Relaxed structures: P63/mmc Ti2AlN(0001) on P63/mmc Ru(0001)

7 cells of Ti2AlN(0001) on 9 of Ru(0001), with [1-540] along [11-20]; the film is strained by +2.9% and +2.9% in the plane and −1.4% along its normal. The learned potential PET-MAD placed the film on the substrate, for up to three pairs of terminations. DFT then relaxed up to 6 Å on each side of the interface, with the rest of the substrate held and the rest of the film rigid, and the same atoms of each slab alone.

The interface (14 Al, 14 N, 54 Ru and 28 Ti atoms), relaxed in r2SCAN+rVV10:
110
Lattice="8.0975 0 0 -4.0488 7.0126 0 0 0 38.4" pbc="T T F"
Ru 0.001 1.557 7.245
Ru 2.7 1.557 7.245
Ru 5.399 1.557 7.245
Ru -1.349 3.895 7.245
Ru 1.35 3.895 7.245
Ru 4.05 3.895 7.245
Ru -2.698 6.232 7.245
Ru 0.001 6.232 7.245
Ru 2.7 6.232 7.245
Ru 1.35 0.779 9.297
Ru 4.049 0.779 9.297
Ru 6.748 0.779 9.297
Ru 0 3.117 9.297
Ru 2.699 3.117 9.297
Ru 5.399 3.117 9.297
Ru -1.349 5.455 9.297
Ru 1.35 5.455 9.297
Ru 4.049 5.455 9.297
Ru -0.001 1.557 11.449
Ru 2.699 1.557 11.449
Ru 5.398 1.557 11.449
Ru -1.35 3.895 11.449
Ru 1.349 3.895 11.449
Ru 4.048 3.895 11.449
Ru -2.7 6.232 11.449
Ru -0.001 6.232 11.449
Ru 2.699 6.232 11.449
Ru 1.367 0.762 13.614
Ru 4.06 0.763 13.607
Ru 6.777 0.763 13.613
Ru 0.024 3.098 13.611
Ru 2.709 3.104 13.597
Ru 5.423 3.091 13.599
Ru -1.319 5.433 13.613
Ru 4.078 5.442 13.603
Ru 1.371 5.451 13.608
Ru 5.413 1.534 15.694
Ru 0.009 1.55 15.716
Ru 2.695 1.561 15.702
Ru -1.35 3.879 15.701
Ru 1.341 3.9 15.698
Ru 4.058 3.884 15.683
Ru -2.678 6.231 15.705
Ru 0.01 6.234 15.718
Ru 2.728 6.224 15.708
Ru 3.997 0.782 17.84
Ru -0.001 3.125 17.847
Ru 5.367 3.062 17.777
Ru 2.68 3.189 17.787
Ru 4.147 5.403 17.805
Ru 6.764 0.746 17.852
Ru 1.36 0.794 17.857
Ru -1.286 5.402 17.851
Ru 1.364 5.504 17.852
Ti -1.841 6.566 20.048
Ti 5.128 0.574 20.061
Ti -0.089 1.565 20.069
Ti 2.81 2.468 20.072
Ti 5.754 3.645 20.073
Ti 0.492 4.566 20.067
Ti 3.281 5.6 20.058
N 6.85 0.241 21.248
N 1.634 1.218 21.248
N 4.559 2.25 21.198
N -0.663 3.232 21.238
N 2.224 4.201 21.204
N -3.019 5.252 21.21
N -0.091 6.242 21.205
Ti 6.267 1.901 22.348
Ti 1.066 2.897 22.348
Ti 3.956 3.9 22.329
Ti -3.563 6.9 22.344
Ti 3.39 0.889 22.35
Ti -1.247 4.915 22.351
Ti 1.639 5.899 22.353
Al 5.116 0.559 24.558
Al -0.09 1.561 24.558
Al 2.802 2.562 24.558
Al 5.694 3.564 24.558
Al 0.489 4.566 24.558
Al 3.381 5.568 24.558
Al -1.825 6.57 24.558
Ti 3.379 0.891 26.743
Ti 6.271 1.892 26.743
Ti 1.065 2.894 26.743
Ti 3.957 3.896 26.743
Ti -1.248 4.898 26.743
Ti 1.644 5.9 26.743
Ti -3.562 6.901 26.743
N 6.85 0.223 27.864
N 1.644 1.225 27.864
N 4.536 2.226 27.864
N -0.669 3.228 27.864
N 2.223 4.23 27.864
N -2.983 5.232 27.864
N -0.091 6.234 27.864
Ti 5.116 0.554 29.009
Ti -0.09 1.556 29.009
Ti 2.803 2.558 29.009
Ti 5.694 3.559 29.009
Ti 0.489 4.561 29.009
Ti 3.381 5.563 29.009
Ti -1.825 6.565 29.009
Al 3.388 0.885 31.212
Al 6.28 1.887 31.212
Al 1.074 2.889 31.212
Al 3.966 3.891 31.212
Al -1.239 4.893 31.212
Al 1.653 5.894 31.212
Al -3.553 6.896 31.212

The strained slab of P63/mmc Ti2AlN(0001) alone (14 Al, 14 N and 28 Ti atoms), relaxed in r2SCAN+rVV10:
56
Lattice="8.0975 0 0 -4.0488 7.0126 0 0 0 25.6" pbc="T T F"
Ti 5.061 0.569 7.235
Ti -0.144 1.571 7.235
Ti 2.748 2.573 7.235
Ti 5.64 3.574 7.234
Ti 0.434 4.576 7.235
Ti 3.326 5.578 7.235
Ti -1.88 6.58 7.235
N 6.808 0.231 8.324
N 1.602 1.233 8.324
N 4.494 2.235 8.324
N -0.712 3.237 8.324
N 2.18 4.238 8.324
N -3.025 5.24 8.324
N -0.133 6.242 8.324
Ti 3.344 0.899 9.465
Ti 6.236 1.901 9.465
Ti 1.03 2.903 9.465
Ti 3.922 3.905 9.465
Ti -1.284 4.906 9.465
Ti 1.608 5.908 9.465
Ti -3.597 6.91 9.465
Al 5.076 0.558 11.683
Al -0.13 1.56 11.683
Al 2.762 2.562 11.683
Al 5.654 3.564 11.683
Al 0.449 4.565 11.683
Al 3.341 5.567 11.683
Al -1.865 6.569 11.683
Ti 3.339 0.89 13.867
Ti 6.231 1.892 13.867
Ti 1.025 2.894 13.867
Ti 3.917 3.895 13.867
Ti -1.288 4.897 13.867
Ti 1.604 5.899 13.867
Ti -3.602 6.901 13.867
N 6.81 0.222 14.989
N 1.604 1.224 14.989
N 4.496 2.226 14.989
N -0.709 3.228 14.989
N 2.183 4.229 14.989
N 5.075 5.231 14.989
N -0.131 6.233 14.989
Ti 5.076 0.553 16.134
Ti -0.13 1.555 16.134
Ti 2.763 2.557 16.134
Ti 5.654 3.559 16.134
Ti 0.449 4.561 16.134
Ti 3.341 5.562 16.134
Ti -1.865 6.564 16.134
Al 3.348 0.885 18.337
Al 6.24 1.886 18.337
Al 1.034 2.888 18.337
Al 3.926 3.89 18.337
Al -1.279 4.892 18.337
Al 1.613 5.894 18.337
Al -3.593 6.896 18.337

The interface (14 Al, 14 N, 54 Ru and 28 Ti atoms), relaxed in r2SCAN+rVV10:
110
Lattice="8.0975 0 0 -4.0488 7.0126 0 0 0 38.4" pbc="T T F"
Ru 0.001 1.557 7.35
Ru 2.7 1.557 7.35
Ru 5.399 1.557 7.35
Ru -1.349 3.895 7.35
Ru 1.35 3.895 7.35
Ru 4.05 3.895 7.35
Ru -2.698 6.232 7.35
Ru 0.001 6.232 7.35
Ru 2.7 6.232 7.35
Ru 1.35 0.779 9.402
Ru 4.049 0.779 9.402
Ru 6.748 0.779 9.402
Ru 0 3.117 9.402
Ru 2.699 3.117 9.402
Ru 5.399 3.117 9.402
Ru -1.349 5.455 9.402
Ru 1.35 5.455 9.402
Ru 4.049 5.455 9.402
Ru -0.001 1.557 11.554
Ru 2.699 1.557 11.554
Ru 5.398 1.557 11.554
Ru -1.35 3.895 11.554
Ru 1.349 3.895 11.554
Ru 4.048 3.895 11.554
Ru -2.7 6.232 11.554
Ru -0.001 6.232 11.554
Ru 2.699 6.232 11.554
Ru 1.376 0.77 13.719
Ru 4.068 0.765 13.711
Ru 6.77 0.757 13.715
Ru 0.03 3.095 13.71
Ru 2.736 3.103 13.708
Ru 5.428 3.09 13.709
Ru -1.323 5.438 13.712
Ru 1.381 5.435 13.71
Ru 4.086 5.433 13.717
Ru 0 1.54 15.814
Ru 5.398 1.53 15.827
Ru 2.705 1.57 15.83
Ru -1.337 3.879 15.805
Ru 1.372 3.881 15.806
Ru 4.088 3.88 15.832
Ru -2.687 6.237 15.812
Ru 0.011 6.229 15.803
Ru 2.723 6.213 15.811
Ru 6.729 0.739 17.942
Ru 1.35 0.808 17.945
Ru 4.011 0.757 17.904
Ru 0.014 3.124 17.872
Ru 5.454 3.067 17.907
Ru 2.723 3.152 17.901
Ru -1.314 5.433 17.871
Ru 1.345 5.431 17.875
Ru 4.102 5.429 17.949
Al 0 4.665 19.933
Al 5.214 1.274 20.032
Al -0.202 1.71 20.005
Al 2.555 1.842 20.028
Al 4.377 3.86 20.029
Al 2.671 5.974 20.006
Al -2.453 6.307 20.003
Ti -1.183 3.326 22.2
Ti 1.75 4.32 22.194
Ti -0.582 6.361 22.202
Ti 6.391 0.36 22.322
Ti 1.161 1.287 22.32
Ti 4.039 2.332 22.316
Ti 4.569 5.35 22.317
N 0.572 2.997 23.345
N -1.728 5.005 23.347
N 1.159 5.989 23.348
N 2.903 0.976 23.41
N 5.79 2.006 23.412
N 3.456 3.991 23.412
N 4.05 7.003 23.435
Ti 4.629 0.632 24.517
Ti -0.57 1.671 24.526
Ti 2.311 2.66 24.52
Ti 5.228 3.654 24.516
Ti 0.007 4.652 24.479
Ti 2.883 5.644 24.523
Ti -2.291 6.646 24.523
Al 6.368 0.32 26.724
Al 1.162 1.321 26.724
Al 4.054 2.323 26.724
Al -1.151 3.325 26.724
Al 1.74 4.327 26.724
Al 4.632 5.329 26.724
Al -0.573 6.33 26.724
Ti 4.631 0.651 28.932
Ti -0.574 1.653 28.932
Ti 2.318 2.655 28.932
Ti 5.21 3.657 28.932
Ti 0.004 4.659 28.932
Ti 2.896 5.66 28.932
Ti -2.31 6.662 28.932
N 2.894 0.985 30.035
N 5.785 1.987 30.035
N 0.58 2.989 30.035
N 3.472 3.99 30.035
N -1.734 4.992 30.035
N 1.158 5.994 30.035
N 4.05 6.996 30.035
Ti 6.367 0.316 31.143
Ti 1.162 1.318 31.143
Ti 4.054 2.32 31.143
Ti -1.152 3.322 31.143
Ti 1.74 4.324 31.143
Ti 4.632 5.325 31.143
Ti -0.574 6.327 31.143

The strained slab of P63/mmc Ti2AlN(0001) alone (14 Al, 14 N and 28 Ti atoms), relaxed in r2SCAN+rVV10:
56
Lattice="8.0975 0 0 -4.0488 7.0126 0 0 0 25.6" pbc="T T F"
Al 4.618 0.661 7.266
Al -0.588 1.663 7.266
Al 2.305 2.664 7.266
Al 5.197 3.666 7.266
Al -0.009 4.668 7.266
Al 2.883 5.67 7.266
Al -2.323 6.671 7.266
Ti 6.361 0.333 9.447
Ti 1.156 1.335 9.447
Ti 4.048 2.337 9.447
Ti -1.158 3.339 9.447
Ti 1.734 4.34 9.447
Ti 4.626 5.342 9.447
Ti -0.58 6.344 9.447
N 2.891 0.996 10.596
N 5.783 1.998 10.596
N 0.577 3 10.596
N 3.469 4.001 10.596
N -1.736 5.003 10.596
N 1.156 6.005 10.596
N 4.048 7.007 10.596
Ti 4.625 0.652 11.716
Ti -0.581 1.654 11.716
Ti 2.312 2.656 11.716
Ti 5.203 3.658 11.716
Ti -0.002 4.66 11.716
Ti 2.89 5.661 11.716
Ti -2.316 6.663 11.716
Al 6.36 0.329 13.918
Al 1.155 1.331 13.918
Al 4.047 2.333 13.918
Al -1.159 3.335 13.918
Al 1.733 4.336 13.918
Al 4.625 5.338 13.918
Al -0.58 6.34 13.918
Ti 4.624 0.661 16.126
Ti -0.582 1.663 16.126
Ti 2.31 2.665 16.126
Ti 5.202 3.666 16.126
Ti -0.003 4.668 16.126
Ti 2.889 5.67 16.126
Ti -2.317 6.672 16.126
N 2.886 0.995 17.229
N 5.778 1.996 17.229
N 0.573 2.998 17.229
N 3.465 4 17.229
N -1.741 5.002 17.229
N 1.151 6.004 17.229
N 4.043 7.005 17.229
Ti 6.36 0.326 18.336
Ti 1.154 1.328 18.336
Ti 4.046 2.33 18.336
Ti -1.159 3.332 18.336
Ti 1.733 4.333 18.336
Ti 4.625 5.335 18.336
Ti -0.581 6.337 18.336
